Relaxed surfaces of InTe2Se (P21/m)

Miller indices refer to the conventional cell with roughly a = 4.6 Å, b = 4.3 Å, c = 12.7 Å, beta = 91.4°. A slab's termination, or an adsorbate's site, needn't be the most stable one. Unless it was free, the lattice is the bulk crystal's, which may come from another functional.

A (101) slab (6 In, 6 Se and 12 Te atoms), relaxed in r2SCAN+rVV10:
24
Lattice="4.2896 0 0 0 13.3751 0 0 0 27.2826" pbc="T T F"
Te 3.217 3.531 7.318
Se 3.217 11.993 8.437
In 3.217 1.225 8.826
Te 1.072 4.638 9.242
Te 3.217 8.422 9.794
In 1.072 11.917 10.097
Se 1.072 1.224 10.409
Te 3.217 5.171 11.306
Te 1.072 9.451 11.628
Se 3.217 0.072 12.846
In 3.217 2.744 12.805
Te 1.072 6.364 13.532
Te 3.217 9.991 13.75
Se 1.072 2.909 14.436
In 1.072 0.237 14.477
Te 3.217 6.904 15.655
Te 1.072 11.184 15.977
Se 3.217 1.756 16.873
In 3.217 4.438 17.185
Te 1.072 7.934 17.489
Te 3.217 11.717 18.04
In 1.072 1.756 18.456
Se 1.072 4.363 18.846
Te 1.072 12.825 19.964

A (100) slab (6 In, 6 Se and 12 Te atoms), relaxed in r2SCAN+rVV10:
24
Lattice="4.2896 0 0 0 12.5876 0 0 0 25.6275" pbc="T T F"
Se 3.217 11.642 7.001
Te 3.217 7.861 7.139
Te 3.217 4.131 7.467
In 3.217 1.438 8.153
In 1.072 11.074 8.547
Te 1.072 8.249 9.188
Te 1.072 4.452 9.648
Se 1.072 0.912 9.687
Te 3.217 7.986 11.338
Se 3.217 11.542 11.612
Te 3.217 4.275 11.778
In 3.217 1.499 12.414
In 1.072 11.17 13.214
Te 1.072 8.394 13.849
Se 1.072 1.128 14.015
Te 1.072 4.683 14.289
Se 3.217 11.758 15.94
Te 3.217 8.217 15.979
Te 3.217 4.421 16.439
In 3.217 1.595 17.08
In 1.072 11.231 17.474
Te 1.072 8.539 18.16
Te 1.072 4.808 18.488
Se 1.072 1.027 18.626

A (10-1) slab (6 In, 6 Se and 12 Te atoms), relaxed in r2SCAN+rVV10 with the first 8 atoms held:
24
Lattice="4.2896 0 0 0 13.2978 0 0 0 25.6691" pbc="T T F"
Te 1.072 3.887 11.341
Se 3.217 11.255 11.344
Te 1.072 7.514 12.328
In 1.072 10.341 12.774
In 3.217 0.114 12.895
Te 3.217 2.941 13.341
Te 3.217 6.568 14.328
Se 1.072 12.498 14.326
Te 1.072 2.906 7.08
Se 3.217 12.34 7.207
Te 1.072 8.921 8.322
In 3.217 1.426 8.418
In 1.072 11.745 8.7
Te 3.217 4.328 9.399
Se 1.072 0.592 10.212
Te 3.217 8.037 10.17
Te 1.072 2.418 15.499
Se 3.217 9.864 15.457
Te 1.072 6.127 16.27
In 3.217 12.008 16.969
Te 3.217 1.534 17.347
In 1.072 9.03 17.251
Se 1.072 11.413 18.462
Te 3.217 7.55 18.589
